Relaxed structures from a DFT study of the aqueous cleavage of the Al-O bond of Al(OH)F(H2O)-OAl(OH)2(H2O) (a cluster model of Al2O3) by water; 3 further explicit waters, hydrolysis

They can include metastable forms and fragments. Learned potentials proposed many of the starting structures.

The reactants' complex (2 Al, 1 F, 15 H and 10 O atoms, singlet), relaxed in B3LYP-D4 in a continuum of water:
28
pbc="F F F"
O 1.009 0.612 -2.671
Al 0.033 1.584 -1.577
O -1.462 2.041 -2.351
O 0.9 2.894 -0.762
O -0.259 0.506 -0.157
Al 0.915 -0.076 1.112
O 1.195 1.824 1.57
O 0.313 -0.505 2.714
F 2.557 -0.215 0.617
O 0.651 -1.933 0.539
O -2.415 -1.012 -0.144
O 1.001 -2.004 -2.054
O -2.099 -1.699 2.469
H 1.055 0.849 -3.607
H -2.006 2.716 -1.924
H 1.184 2.388 0.724
H 1.613 3.363 -1.214
H 2.008 2.042 2.052
H 0.251 0.215 3.356
H -1.092 -0.055 -0.21
H 0.779 -2.036 -0.459
H -0.208 -2.331 0.755
H -2.393 -1.309 0.804
H -3.235 -0.504 -0.237
H 1.036 -1.045 -2.332
H 1.861 -2.377 -2.301
H -1.987 -2.643 2.658
H -1.205 -1.289 2.631

The products' complex (2 Al, 1 F, 15 H and 10 O atoms, singlet), relaxed in B3LYP-D4 in a continuum of water:
28
pbc="F F F"
O 0.755 0.526 2.549
Al 1.988 -0.382 1.63
O 3.476 -0.63 2.514
O 2.309 0.544 0.161
O 1.179 -1.894 1.143
Al -2.091 -0.33 0.394
O -3.04 0.109 -0.987
O -1.13 1.079 0.995
F -2.909 -0.931 1.748
O -0.159 -1.456 -2.638
O -0.932 -1.586 -0.167
O -1.177 1.044 -2.822
O 0.44 2.119 -0.813
H 1.049 1.289 3.067
H 3.453 -1.175 3.312
H 0.715 3.045 -0.74
H 2.927 0.182 -0.487
H -3.822 0.666 -0.867
H -0.627 1.592 0.284
H -0.39 0.875 1.717
H -0.499 -0.543 -2.845
H -0.623 -2.052 -3.247
H 1.104 -2.604 1.796
H -0.658 -1.59 -1.147
H -0.561 1.502 -2.208
H -1.934 0.791 -2.242
H -0.059 -1.751 0.397
H 1.216 1.561 -0.496
